Relaxed point defects in Pr5As2O10Cl (C2/m)

Each is one defect in a periodic cell, named by the atoms that it adds and removes. Nearby atoms may have rearranged, and its site needn't be the most stable one. Unless it was free, the lattice is the bulk crystal's, which may come from another functional.

One O vacancy (As8Cl4O39Pr20, charge +2), loosely relaxed in r2SCAN:
71
Lattice="4.1287 -5.7384 -8.1793 4.1287 5.7384 -8.1793 8.4781 0 8.1473" pbc="T T T"
As 9.375 0.014 -13.169
Cl 6.197 0.138 -11.825
Pr 5.341 -2.834 -10.571
Pr 11.638 -0.031 -10.636
O 9.67 -1.565 -10.261
O 9.669 1.529 -10.216
Pr 7.97 -0.086 -9.311
O 12.304 -1.437 -8.941
O 12.278 1.381 -8.913
O 5.989 -4.284 -8.846
O 6.006 -1.329 -8.839
O 5.981 4.01 -8.745
O 8.637 -1.397 -7.547
O 8.368 1.445 -7.535
Pr 12.992 -0.037 -7.177
Pr 6.742 -2.841 -7.104
Pr 6.841 3.125 -6.703
O 5.047 1.349 -6.443
O 4.946 -4.404 -6.162
O 11.214 -1.511 -6.179
O 11.173 1.54 -6.217
O 4.86 -1.33 -6.139
O 4.761 4.43 -6.098
Pr 2.963 -2.922 -5.77
Pr 9.224 0.019 -5.811
As 5.242 0.104 -5.116
O 7.006 5.489 -5.113
As 11.566 -2.836 -5.016
O 6.994 -0.006 -4.974
As 11.534 2.856 -5.042
O 13.318 2.891 -5.036
O 13.341 -2.789 -4.943
Cl 8.321 -2.914 -4.3
Cl 8.428 2.852 -4.051
Cl 2.047 -0.058 -3.798
O 3.424 2.886 -3.27
O 3.397 -2.877 -3.18
As 5.167 -2.872 -3.201
As 11.541 0.024 -3.211
O 9.773 0.057 -3.241
As 5.183 2.816 -3.229
Pr 13.741 3.005 -2.574
Pr 7.499 -0.019 -2.447
O 5.512 -1.523 -2.065
O 11.811 -1.343 -2.063
O 5.507 1.501 -2.058
O 11.829 4.439 -2.093
O 11.856 -4.378 -2.044
O 11.977 1.345 -1.992
Pr 10.004 -2.937 -1.119
Pr 3.71 -0.019 -1.066
Pr 10.024 2.822 -1.114
O 8.147 -1.455 -0.745
O 8.163 1.377 -0.737
Pr 6.277 -2.868 -0.049
Pr 12.439 -0.132 0
Pr 6.332 2.845 -0.036
Pr 12.587 5.713 -0.03
O 10.727 4.232 0.639
O 10.754 -4.333 0.674
O 10.728 -1.517 0.662
O 4.51 -1.366 0.707
O 4.451 1.436 0.659
O 10.705 1.385 0.68
Pr 8.839 -0.047 1.016
O 7.061 -1.529 2.015
O 7.148 1.564 1.98
Pr 11.402 2.826 2.33
Pr 5.174 0.101 2.398
O 5.599 0.087 4.938
As 7.369 0.067 4.944

One O vacancy (As8Cl4O39Pr20, charge +1, atomic moments summing to 0.4 μB), loosely relaxed in r2SCAN:
71
Lattice="4.1287 -5.7384 -8.1793 4.1287 5.7384 -8.1793 8.4781 0 8.1473" pbc="T T T"
O 11.134 -0.142 -13.218
As 9.369 0.007 -13.17
Cl 6.193 0.065 -11.978
Pr 11.629 -0.01 -10.629
O 9.664 -1.538 -10.248
O 9.672 1.54 -10.221
Pr 7.909 -0.036 -9.292
O 5.984 -4.268 -8.851
O 12.297 -1.42 -8.925
O 12.292 1.401 -8.914
O 5.992 -1.369 -8.844
O 5.994 4.168 -8.795
O 8.607 -1.398 -7.533
O 8.469 1.436 -7.528
Pr 13.004 -0.013 -7.168
Pr 6.734 -2.841 -7.106
Pr 6.796 3.019 -6.903
O 4.974 1.33 -6.282
O 4.926 -4.399 -6.155
O 11.217 -1.521 -6.183
O 11.199 1.538 -6.201
O 4.863 -1.345 -6.143
O 4.817 4.418 -6.126
Pr 2.944 -2.895 -5.765
Pr 9.234 0.018 -5.809
Pr 2.933 2.849 -5.789
As 11.558 -2.85 -5.016
O 13.331 -2.822 -4.958
O 7.004 -0.058 -4.982
As 5.243 0.029 -5.042
As 11.541 2.861 -5.023
O 13.317 2.869 -4.995
Cl 8.354 -2.943 -4.254
Cl 8.387 2.804 -4.151
Cl 2.066 -0.014 -3.885
O 9.741 -0.01 -3.251
O 3.42 -2.872 -3.208
As 5.187 -2.863 -3.205
As 11.51 -0.002 -3.217
O 3.424 2.885 -3.247
As 5.188 2.853 -3.222
Pr 13.787 2.916 -2.491
Pr 13.811 -2.844 -2.423
Pr 7.495 -0.001 -2.44
O 11.83 -4.401 -2.053
O 5.523 -1.522 -2.051
O 11.82 -1.347 -2.054
O 5.52 1.528 -2.054
O 11.847 4.407 -2.064
O 11.88 1.328 -2.026
Pr 10.017 -2.9 -1.103
Pr 3.702 0.003 -1.081
Pr 10.022 2.858 -1.104
O 8.157 -1.429 -0.736
O 8.165 1.402 -0.733
Pr 6.296 -2.865 -0.033
Pr 12.507 -0.07 -0.005
Pr 6.31 2.866 -0.032
Pr 12.605 5.732 -0.033
O 10.751 -4.302 0.673
O 10.735 -1.478 0.665
O 4.488 -1.384 0.681
O 4.448 1.428 0.662
O 10.724 1.431 0.674
O 10.734 4.261 0.656
Pr 8.859 -0.016 1.02
O 7.084 -1.531 2.008
O 7.12 1.553 1.988
Pr 5.144 0.05 2.391
O 5.603 -0.01 4.933
As 7.375 0.01 4.953

One Cl vacancy (As8Cl3O40Pr20, charge +1), loosely relaxed in r2SCAN:
71
Lattice="4.1287 -5.7384 -8.1793 4.1287 5.7384 -8.1793 8.4781 0 8.1473" pbc="T T T"
As 9.328 0.001 -13.192
O 11.091 0.007 -13.139
Pr 11.623 0.003 -10.621
O 9.662 -1.519 -10.214
O 9.664 1.519 -10.217
Pr 7.878 0.003 -9.203
O 6.008 -1.461 -8.887
O 12.288 -1.416 -8.91
O 12.291 1.416 -8.905
O 6.005 1.46 -8.89
O 6.005 -4.289 -8.845
O 6.005 4.287 -8.844
Pr 4.148 0 -8.2
Pr 16.726 -0.005 -8.202
O 8.584 -1.42 -7.493
O 8.585 1.415 -7.49
Pr 12.998 -0.007 -7.191
Pr 6.739 -2.873 -7.093
Pr 6.739 2.866 -7.096
O 4.881 -4.396 -6.163
O 11.205 -1.522 -6.181
O 4.92 -1.332 -6.179
O 4.918 1.328 -6.174
O 11.211 1.517 -6.185
O 4.886 4.395 -6.161
Pr 2.948 -2.829 -5.807
Pr 9.246 0 -5.779
Pr 2.948 2.828 -5.816
As 11.576 -2.834 -5.011
As 5.248 -0.004 -5.004
O 7.014 -0.003 -4.981
As 11.574 2.827 -5.009
O 13.355 -2.693 -4.947
O 13.354 2.69 -4.947
Cl 8.377 -2.862 -4.085
Cl 2.067 0.004 -4.089
Cl 8.372 2.875 -4.127
O 3.388 -3.049 -3.27
O 9.781 0.01 -3.26
O 3.386 3.052 -3.27
As 5.168 -2.909 -3.212
As 11.545 0.003 -3.211
As 5.166 2.91 -3.21
Pr 7.48 -0.002 -2.46
Pr 13.792 -2.91 -2.403
Pr 13.796 2.913 -2.405
O 5.459 -1.555 -2.054
O 11.859 -1.34 -2.061
O 11.86 1.343 -2.058
O 5.457 1.552 -2.058
O 11.826 -4.41 -2.04
O 11.824 4.405 -2.044
Pr 10.011 -2.869 -1.126
Pr 10.007 2.869 -1.113
Pr 3.733 -0.003 -1.025
O 8.139 -1.416 -0.754
O 8.14 1.41 -0.76
Pr 6.304 -2.87 -0.02
Pr 6.311 2.863 -0.022
O 10.741 -1.452 0.631
O 10.741 1.446 0.629
O 10.741 -4.279 0.673
O 4.477 -1.412 0.718
O 4.477 1.409 0.716
O 10.743 4.28 0.671
Pr 8.881 0.002 0.98
O 7.155 -1.554 2.017
O 7.154 1.549 2.014
Pr 5.13 -0.002 2.424
O 5.6 -0.002 4.941
As 7.365 -0.001 4.967

One Cl vacancy (As8Cl3O40Pr20, charge -1), loosely relaxed in r2SCAN:
71
Lattice="4.1287 -5.7384 -8.1793 4.1287 5.7384 -8.1793 8.4781 0 8.1473" pbc="T T T"
As 9.286 0.026 -13.165
O 11.11 -0.022 -13.117
Pr 11.613 -0.006 -10.604
O 9.645 -1.532 -10.227
O 9.663 1.529 -10.21
Pr 7.823 0.009 -9.254
O 6.008 -4.269 -8.874
O 12.292 -1.432 -8.908
O 12.287 1.416 -8.898
O 6.006 4.277 -8.878
O 5.992 -1.454 -8.829
O 5.984 1.463 -8.825
Pr 10.439 -2.864 -8.196
Pr 4.123 0.002 -8.166
O 8.587 -1.416 -7.499
O 8.58 1.431 -7.491
Pr 6.719 -2.861 -7.107
Pr 13.049 -0.007 -7.145
Pr 6.717 2.881 -7.102
O 4.917 -4.388 -6.19
O 11.214 -1.534 -6.183
O 11.225 1.532 -6.173
O 4.915 4.41 -6.16
O 4.893 -1.334 -6.144
O 4.907 1.342 -6.141
Pr 2.929 -2.906 -5.779
Pr 9.26 0.008 -5.795
Pr 2.937 2.912 -5.774
As 11.542 -2.864 -5.005
O 13.309 -2.843 -4.968
As 5.245 0 -4.982
O 7.017 -0.019 -4.971
As 11.539 2.878 -5.01
O 13.305 2.893 -4.978
Cl 8.374 -2.869 -4.089
Cl 2.072 -0.015 -4.069
Cl 8.369 2.867 -4.125
O 3.437 -2.922 -3.253
O 9.762 0.027 -3.281
As 5.203 -2.884 -3.215
As 11.584 -0.016 -3.233
O 3.439 2.837 -3.242
As 5.204 2.859 -3.209
Pr 13.814 -2.834 -2.441
Pr 7.526 -0.009 -2.433
Pr 13.81 2.833 -2.445
O 11.849 -4.404 -2.076
O 11.832 1.334 -2.056
O 11.837 4.397 -2.076
O 5.532 -1.538 -2.042
O 11.826 -1.345 -2.034
O 5.549 1.535 -2.035
Pr 10.024 -2.875 -1.115
Pr 3.716 0.007 -1.091
Pr 10.028 2.858 -1.114
O 8.172 -1.413 -0.716
O 8.173 1.4 -0.714
Pr 6.305 -2.875 -0.025
Pr 0.014 0 -0.02
O 10.751 -4.283 0.609
O 10.76 4.277 0.606
O 10.734 -1.467 0.657
O 4.444 -1.4 0.671
O 4.442 1.415 0.679
O 10.738 1.462 0.663
Pr 8.897 -0.005 1.049
O 7.068 -1.535 1.995
O 7.079 1.534 2.001
Pr 5.088 0.004 2.392
O 5.599 0.008 4.93
As 7.371 -0.002 4.944

One Pr vacancy (As8Cl4O40Pr19, charge -3), loosely relaxed in r2SCAN:
71
Lattice="4.1287 -5.7384 -8.1793 4.1287 5.7384 -8.1793 8.4781 0 8.1473" pbc="T T T"
As 9.193 -0.005 -13.173
O 10.91 -0.006 -13.038
Cl 6.208 0.002 -11.733
O 13.89 -0.02 -10.77
Pr 11.591 0.001 -10.688
Pr 5.361 -2.816 -10.549
Pr 5.364 2.815 -10.546
O 9.568 -1.541 -10.217
O 9.569 1.542 -10.22
Pr 7.846 0 -9.151
O 5.965 -4.298 -8.869
O 12.197 -1.424 -8.889
O 12.2 1.425 -8.89
O 5.966 4.299 -8.869
O 6.003 -1.48 -8.776
O 6.003 1.477 -8.773
Pr 4.135 0.001 -8.179
O 8.579 -1.42 -7.427
O 8.58 1.419 -7.426
Pr 12.932 0 -7.203
Pr 6.768 -2.993 -7.07
Pr 6.771 2.996 -7.074
O 4.806 -4.396 -6.202
O 4.804 4.392 -6.207
O 11.179 -1.48 -6.13
O 4.865 -1.332 -6.144
O 4.868 1.332 -6.139
O 11.182 1.481 -6.13
Pr 9.25 -0.001 -5.76
As 11.62 -2.858 -5.045
As 5.198 -0.003 -4.989
O 6.974 -0.008 -4.983
As 11.62 2.858 -5.045
O 13.378 -2.583 -4.886
O 13.378 2.59 -4.883
Cl 8.374 -2.86 -3.917
Cl 8.367 2.838 -3.93
O 3.419 -2.732 -3.296
O 9.768 -0.005 -3.279
O 3.417 2.736 -3.295
As 5.187 -2.872 -3.229
As 11.537 0 -3.235
As 5.186 2.877 -3.23
Pr 7.511 0.001 -2.501
O 11.953 -4.384 -2.124
O 5.579 -1.524 -2.117
O 11.839 -1.337 -2.064
O 11.836 1.337 -2.064
O 5.577 1.525 -2.121
O 11.965 4.383 -2.126
Pr 9.972 -2.945 -1.18
Pr 9.97 2.95 -1.186
Pr 3.756 -0.003 -1.069
O 8.184 -1.417 -0.824
O 8.184 1.418 -0.825
Pr 6.275 -2.801 0.015
Pr 6.276 2.802 0.014
O 4.415 -1.499 0.483
O 4.412 1.5 0.48
O 10.692 -4.301 0.612
O 10.764 -1.488 0.571
O 10.764 1.489 0.569
O 10.69 4.3 0.608
Pr 8.894 0.001 0.933
O 7.457 -1.686 1.862
O 7.459 1.687 1.86
Pr 11.381 -2.846 2.306
Pr 11.38 2.843 2.305
Cl 10.375 0.005 3.695
As 7.254 -0.002 4.983
Pr 8.479 -0.001 8.087

One Pr vacancy (As8Cl4O40Pr19, charge -2, atomic moments summing to 0.8 μB), loosely relaxed in r2SCAN:
71
Lattice="4.1287 -5.7384 -8.1793 4.1287 5.7384 -8.1793 8.4781 0 8.1473" pbc="T T T"
As 9.274 0.001 -13.257
O 10.943 -0.007 -12.98
Cl 6.54 0.004 -12.052
O 13.878 -0.046 -10.743
Pr 11.594 0.001 -10.59
Pr 5.352 -2.854 -10.544
Pr 5.359 2.85 -10.542
O 9.565 -1.545 -10.263
O 9.567 1.549 -10.26
Pr 7.868 -0.001 -9.188
O 5.926 -4.292 -8.812
O 6.018 -1.458 -8.834
O 12.193 -1.423 -8.835
O 12.203 1.424 -8.84
O 6.02 1.459 -8.827
O 5.933 4.289 -8.804
O 8.583 -1.412 -7.456
O 8.585 1.414 -7.457
Pr 6.777 -2.92 -7.087
Pr 12.946 0.002 -7.141
Pr 6.782 2.923 -7.073
O 4.855 -1.335 -6.167
O 4.859 1.332 -6.161
O 4.794 -4.394 -6.133
O 11.164 -1.481 -6.105
O 11.167 1.483 -6.105
O 4.786 4.397 -6.133
Pr 9.252 0.003 -5.766
As 11.597 -2.869 -5.034
As 5.196 -0.005 -5.01
O 6.97 -0.015 -5.018
As 11.598 2.871 -5.034
O 13.356 -2.58 -4.862
O 13.355 2.585 -4.856
Cl 8.36 -2.863 -3.907
Cl 8.347 2.826 -3.935
O 3.41 -2.682 -3.274
O 9.811 -0.005 -3.303
O 3.405 2.686 -3.274
As 5.179 -2.825 -3.229
As 11.575 -0.001 -3.24
As 5.174 2.829 -3.231
Pr 7.518 0.003 -2.519
O 11.935 -4.394 -2.131
O 5.571 -1.504 -2.093
O 11.863 -1.341 -2.071
O 11.863 1.339 -2.073
O 5.568 1.507 -2.096
O 11.963 4.39 -2.131
Pr 9.967 -2.937 -1.174
Pr 9.962 2.952 -1.192
Pr 3.741 0.001 -1.021
O 8.18 -1.413 -0.838
O 8.182 1.422 -0.841
Pr 6.276 -2.787 0.021
Pr 12.603 0.002 -0.043
Pr 6.272 2.789 0.018
O 4.394 -1.507 0.517
O 4.39 1.508 0.516
O 10.705 -4.291 0.631
O 10.751 -1.48 0.564
O 10.752 1.488 0.558
O 10.702 4.292 0.623
Pr 8.877 0.004 0.921
O 7.463 -1.691 1.856
O 7.459 1.693 1.855
Pr 11.334 -2.81 2.326
Pr 11.335 2.811 2.324
Cl 10.35 0.004 3.68
As 7.225 -0.009 4.973
Pr 8.428 0 8.049

One As vacancy (As7Cl4O40Pr20, charge -3), loosely relaxed in r2SCAN:
71
Lattice="4.1287 -5.7384 -8.1793 4.1287 5.7384 -8.1793 8.4781 0 8.1473" pbc="T T T"
Pr 8.295 0.003 -16.132
O 11.451 -0.047 -13.013
Cl 6.418 0.001 -11.942
Pr 11.495 -0.005 -10.78
Pr 5.356 -2.866 -10.549
Pr 5.353 2.868 -10.546
O 9.534 -1.523 -10.245
O 9.537 1.524 -10.249
Pr 7.807 0.004 -9.17
O 12.209 -1.435 -8.966
O 12.213 1.435 -8.968
O 6.087 -4.319 -8.927
O 6.088 4.323 -8.925
O 5.974 -1.481 -8.81
O 5.971 1.487 -8.806
Pr 10.411 -2.858 -8.205
Pr 4.127 0.002 -8.158
Pr 10.412 2.858 -8.208
O 8.579 -1.413 -7.453
O 8.577 1.418 -7.449
Pr 12.918 0.001 -7.247
Pr 6.636 -2.992 -7.05
Pr 6.639 3.005 -7.042
O 4.732 -4.105 -6.423
O 4.728 4.107 -6.427
O 11.179 -1.513 -6.172
O 11.18 1.514 -6.173
O 4.912 -1.303 -6.134
O 4.916 1.304 -6.13
Pr 2.96 -2.879 -5.814
Pr 9.22 0 -5.769
Pr 2.96 2.879 -5.814
As 11.55 -2.832 -4.996
As 5.228 -0.001 -4.963
As 11.549 2.832 -4.996
O 13.303 -2.724 -4.904
O 7.005 -0.008 -4.917
O 13.302 2.727 -4.905
Cl 8.378 -2.796 -3.955
Cl 8.39 2.745 -3.922
O 3.42 -2.729 -3.278
O 3.423 2.728 -3.281
As 5.179 -2.875 -3.245
O 9.776 -0.023 -3.243
As 11.542 -0.003 -3.218
As 5.182 2.878 -3.244
Pr 7.526 0.002 -2.428
O 5.574 -1.551 -2.068
O 11.864 -1.337 -2.059
O 11.852 1.334 -2.06
O 5.574 1.553 -2.066
O 11.879 -4.385 -2.023
O 11.882 4.383 -2.023
Pr 9.995 -2.918 -1.131
Pr 3.788 0.002 -1.084
Pr 9.993 2.92 -1.128
O 8.162 -1.412 -0.712
O 8.162 1.41 -0.708
O 10.594 -4.294 0.644
O 10.753 -1.466 0.593
O 10.753 1.466 0.596
O 10.592 4.297 0.644
O 4.487 -1.412 0.67
O 4.481 1.414 0.676
Pr 8.917 -0.001 1.02
O 7.166 -1.58 2.002
O 7.17 1.581 2.002
Pr 5.147 -0.002 2.423
Cl 10.482 0.001 3.739
O 5.633 -0.008 5.048
As 7.39 -0.001 5.03

One As vacancy (As7Cl4O40Pr20, charge -2, atomic moments summing to 0.8 μB), loosely relaxed in r2SCAN:
71
Lattice="4.1287 -5.7384 -8.1793 4.1287 5.7384 -8.1793 8.4781 0 8.1473" pbc="T T T"
Pr 8.307 -0.026 -16.115
Cl 6.396 -0.058 -11.999
Pr 11.545 0.025 -10.686
Pr 5.342 2.851 -10.57
Pr 5.338 -2.888 -10.527
O 9.592 -1.532 -10.275
O 9.569 1.491 -10.256
Pr 7.801 -0.053 -9.216
O 12.245 -1.43 -8.964
O 6.077 -4.346 -8.897
O 12.197 1.383 -8.939
O 6.069 4.291 -8.944
O 5.959 -1.51 -8.806
O 5.973 1.439 -8.85
Pr 4.146 -0.034 -8.151
Pr 10.391 2.839 -8.2
O 8.578 -1.456 -7.473
O 8.579 1.376 -7.495
Pr 12.944 -0.031 -7.18
Pr 6.637 2.918 -7.099
Pr 6.645 -3.058 -6.996
O 4.719 -4.142 -6.404
O 4.801 4.106 -6.372
O 11.188 -1.562 -6.172
O 11.164 1.503 -6.181
O 4.953 -1.33 -6.109
O 4.921 1.276 -6.141
Pr 2.969 -2.908 -5.785
Pr 9.217 -0.03 -5.802
Pr 3.002 2.87 -5.774
As 11.556 -2.885 -5.001
As 5.247 -0.011 -4.955
As 11.518 2.819 -4.999
O 7.258 -4.936 -4.876
O 13.303 -2.798 -4.915
O 7.032 0.051 -4.892
O 13.268 2.717 -4.904
Cl 8.225 3.257 -4.326
Cl 8.419 -2.755 -3.911
O 3.423 -2.782 -3.26
O 9.73 0.143 -3.276
As 5.183 -2.896 -3.238
As 11.506 0.022 -3.214
O 3.417 2.698 -3.208
As 5.176 2.839 -3.237
Pr 7.509 -0.051 -2.401
O 11.784 -1.338 -2.074
O 5.603 1.532 -2.058
O 11.872 -4.4 -2.001
O 5.559 -1.58 -2.039
O 11.851 1.331 -2.041
O 11.836 4.378 -2.037
Pr 10.008 -2.947 -1.091
Pr 3.767 -0.013 -1.106
Pr 10.034 2.891 -1.076
O 8.171 -1.443 -0.69
O 8.188 1.396 -0.727
Pr 6.295 2.861 -0.046
O 10.768 -1.491 0.615
O 10.77 1.447 0.63
O 10.588 -4.323 0.672
O 4.466 -1.4 0.695
O 4.526 1.379 0.654
O 10.623 4.267 0.684
Pr 8.948 -0.02 1.03
O 7.148 -1.578 2.001
O 7.149 1.518 1.982
Pr 5.214 0.002 2.375
Cl 10.482 -0.047 3.786
As 7.374 0.009 5.033
O 5.608 0.067 5.009

One interstitial O atom (As8Cl4O41Pr20, charge -2), relaxed in r2SCAN:
73
Lattice="4.1287 -5.7384 -8.1793 4.1287 5.7384 -8.1793 8.4781 0 8.1473" pbc="T T T"
O 11.096 0.003 -13.172
As 9.328 0.001 -13.135
Pr 5.362 -2.886 -10.555
Pr 5.363 2.892 -10.554
Pr 11.526 0.003 -10.509
O 9.573 -1.597 -10.276
O 9.574 1.602 -10.277
Pr 7.987 0.002 -9.108
O 12.434 -1.515 -9.047
O 12.433 1.519 -9.046
O 6.021 -1.469 -8.854
O 6.022 1.474 -8.853
O 5.967 -4.303 -8.837
O 5.968 4.308 -8.836
Pr 10.432 -2.681 -8.195
Pr 4.191 0.003 -8.196
O 10.438 -0.002 -8.19
Pr 16.674 0.002 -8.191
Pr 10.432 2.689 -8.195
O 8.433 1.516 -7.352
O 8.43 -1.511 -7.349
Pr 12.871 0.002 -7.288
Pr 6.673 -2.917 -7.062
Pr 6.675 2.922 -7.061
O 4.891 -1.331 -6.165
O 4.89 1.335 -6.162
O 4.827 -4.41 -6.115
O 11.296 -1.601 -6.107
O 11.297 1.606 -6.113
O 4.828 4.415 -6.119
Pr 9.342 0.003 -5.883
As 11.563 -2.952 -4.972
As 5.259 0.001 -4.997
O 7.016 0.002 -4.958
As 11.563 2.953 -4.972
O 13.331 -2.972 -4.924
O 13.33 2.976 -4.923
Cl 8.368 -2.866 -4.115
Cl 14.668 0.001 -4.12
Cl 8.366 2.872 -4.124
Cl 2.069 0.001 -4.006
O 3.408 -2.783 -3.285
As 11.535 0.005 -3.252
O 3.408 2.784 -3.285
As 5.175 -2.789 -3.236
O 9.767 0.005 -3.217
As 5.174 2.796 -3.237
Pr 7.502 0.003 -2.419
O 11.907 -1.324 -2.093
O 11.907 1.329 -2.089
O 11.839 -4.403 -2.041
O 5.522 -1.51 -2.031
O 5.524 1.514 -2.034
O 11.841 4.41 -2.045
Pr 10.064 -2.816 -1.14
Pr 10.064 2.821 -1.142
Pr 3.734 0.004 -1.042
O 8.16 -1.41 -0.716
O 8.161 1.415 -0.717
O 10.712 -4.264 0.648
O 10.764 -1.428 0.639
O 10.764 1.434 0.639
O 10.712 4.268 0.647
O 4.448 -1.412 0.682
O 4.446 1.418 0.683
Pr 8.865 0.003 1.007
O 7.082 -1.508 2.002
O 7.082 1.513 1.997
Pr 11.374 -2.855 2.348
Pr 11.375 2.86 2.347
Pr 5.101 0.002 2.384
O 5.589 0.002 4.923
As 7.347 0.005 4.967

One interstitial O atom (As8Cl4O41Pr20, charge -1, atomic moments summing to 0.9 μB), relaxed in r2SCAN:
73
Lattice="4.1287 -5.7384 -8.1793 4.1287 5.7384 -8.1793 8.4781 0 8.1473" pbc="T T T"
As 9.337 -0.02 -13.139
O 11.108 0.018 -13.138
Pr 5.347 -2.925 -10.566
Pr 11.563 0.048 -10.555
Pr 5.352 2.911 -10.556
O 9.616 -1.587 -10.271
O 9.612 1.588 -10.274
Pr 7.933 -0.05 -9.172
O 12.437 1.522 -9.009
O 6.005 -1.478 -8.876
O 12.325 -1.421 -8.94
O 6.042 1.442 -8.881
O 5.965 -4.305 -8.823
O 5.974 4.268 -8.805
Pr 10.397 -2.756 -8.174
Pr 4.167 0.005 -8.201
O 10.447 -0.007 -8.182
Pr 16.703 0.001 -8.194
Pr 10.469 2.762 -8.207
O 8.436 -1.507 -7.371
O 8.553 1.416 -7.443
Pr 12.954 0.052 -7.204
Pr 6.666 -2.916 -7.062
Pr 6.717 2.855 -7.082
O 4.891 -1.327 -6.169
O 4.881 1.337 -6.176
O 4.842 -4.424 -6.109
O 11.289 -1.597 -6.096
O 11.282 1.603 -6.108
O 4.886 4.393 -6.138
Pr 9.322 -0.042 -5.82
As 11.567 -2.965 -4.977
As 5.251 0.009 -5.009
O 7.015 0.028 -4.984
As 11.567 2.961 -4.981
O 13.334 -3.037 -4.949
O 13.336 3.005 -4.935
Cl 14.614 -0.008 -4.391
Cl 8.376 -2.845 -4.093
Cl 8.369 2.866 -4.131
Cl 2.089 -0.006 -3.755
O 3.408 -2.861 -3.278
O 3.404 2.876 -3.285
As 5.174 -2.807 -3.232
O 9.749 0.009 -3.219
As 11.52 0.033 -3.242
As 5.173 2.812 -3.229
Pr 7.478 0.024 -2.429
O 11.905 -1.31 -2.105
O 11.869 1.359 -2.068
O 11.827 -4.408 -2.042
O 5.51 -1.514 -2.03
O 5.485 1.519 -2.021
O 11.838 4.41 -2.039
Pr 10.068 -2.802 -1.144
Pr 10.022 2.871 -1.127
Pr 3.714 -0.017 -1.036
O 8.158 -1.382 -0.729
O 8.138 1.449 -0.728
O 10.743 -4.247 0.634
O 10.756 -1.414 0.647
O 10.75 1.465 0.627
O 10.71 4.291 0.636
O 4.456 -1.451 0.694
O 4.434 1.396 0.701
Pr 8.868 0.026 0.999
O 7.093 -1.504 1.982
O 7.06 1.507 1.987
Pr 11.387 2.891 2.342
Pr 11.39 -2.863 2.351
Pr 5.103 -0.023 2.394
O 5.585 -0.023 4.939
As 7.349 -0.001 4.971

One interstitial Cl atom (As8Cl5O40Pr20, charge +1), loosely relaxed in r2SCAN:
73
Lattice="4.1287 -5.7384 -8.1793 4.1287 5.7384 -8.1793 8.4781 0 8.1473" pbc="T T T"
As 9.557 0.003 -13.341
O 11.257 -0.001 -13.116
Cl 7.446 0.002 -12.348
Pr 11.632 0.001 -10.581
O 9.64 -1.523 -10.255
O 9.64 1.522 -10.248
Pr 7.862 0 -9.227
O 5.969 -4.286 -8.889
O 5.977 -1.451 -8.929
O 12.272 -1.41 -8.878
O 5.978 1.45 -8.924
O 12.271 1.406 -8.873
O 5.968 4.284 -8.883
Pr 4.141 -0.001 -8.18
Pr 10.434 2.867 -8.193
O 8.601 -1.405 -7.504
O 8.601 1.404 -7.502
Pr 6.754 -2.835 -7.17
Pr 6.753 2.835 -7.162
Pr 13.013 -0.002 -7.148
O 5.036 -4.391 -6.21
O 4.93 -1.33 -6.186
O 4.927 1.329 -6.184
O 5.034 4.392 -6.202
O 11.228 -1.526 -6.147
O 11.228 1.524 -6.139
Pr 2.963 -2.82 -5.774
Pr 9.245 0 -5.779
Pr 2.964 2.82 -5.777
As 11.575 -2.878 -5.011
O 13.346 -2.915 -5.012
As 5.256 -0.002 -5.008
O 7.014 0 -4.972
As 11.575 2.879 -5.007
O 13.346 2.912 -5.005
Cl 8.364 -2.866 -4.111
Cl 8.36 2.88 -4.139
Cl 13.585 -0.005 -4.009
As 5.155 -2.861 -3.201
O 3.384 -2.828 -3.205
O 9.585 0.019 -3.223
O 3.382 2.828 -3.21
As 5.153 2.857 -3.203
As 11.312 -0.002 -3.101
Pr 13.759 -2.905 -2.442
Pr 7.406 0 -2.394
Pr 13.761 2.903 -2.439
O 11.799 -4.41 -2.035
O 5.504 -1.546 -2.031
O 11.705 -1.342 -2.016
O 11.715 1.342 -2.023
O 5.498 1.545 -2.025
O 11.8 4.409 -2.038
Pr 3.693 -0.002 -1.086
Pr 9.987 2.886 -1.051
Pr 9.985 -2.89 -1.047
O 8.15 -1.409 -0.701
O 8.148 1.411 -0.699
Pr 6.302 2.868 -0.013
O 10.768 -4.286 0.717
O 4.449 -1.409 0.671
O 10.757 -1.448 0.673
O 4.446 1.405 0.675
O 10.759 1.447 0.668
O 10.768 4.284 0.713
Pr 8.902 0.001 1.056
O 7.097 -1.544 1.996
O 7.09 1.54 2.001
Pr 5.192 -0.002 2.366
Cl 10.541 -0.001 4.044
O 5.586 0 4.935
As 7.345 0 4.965
Pr 8.457 -0.002 8.118
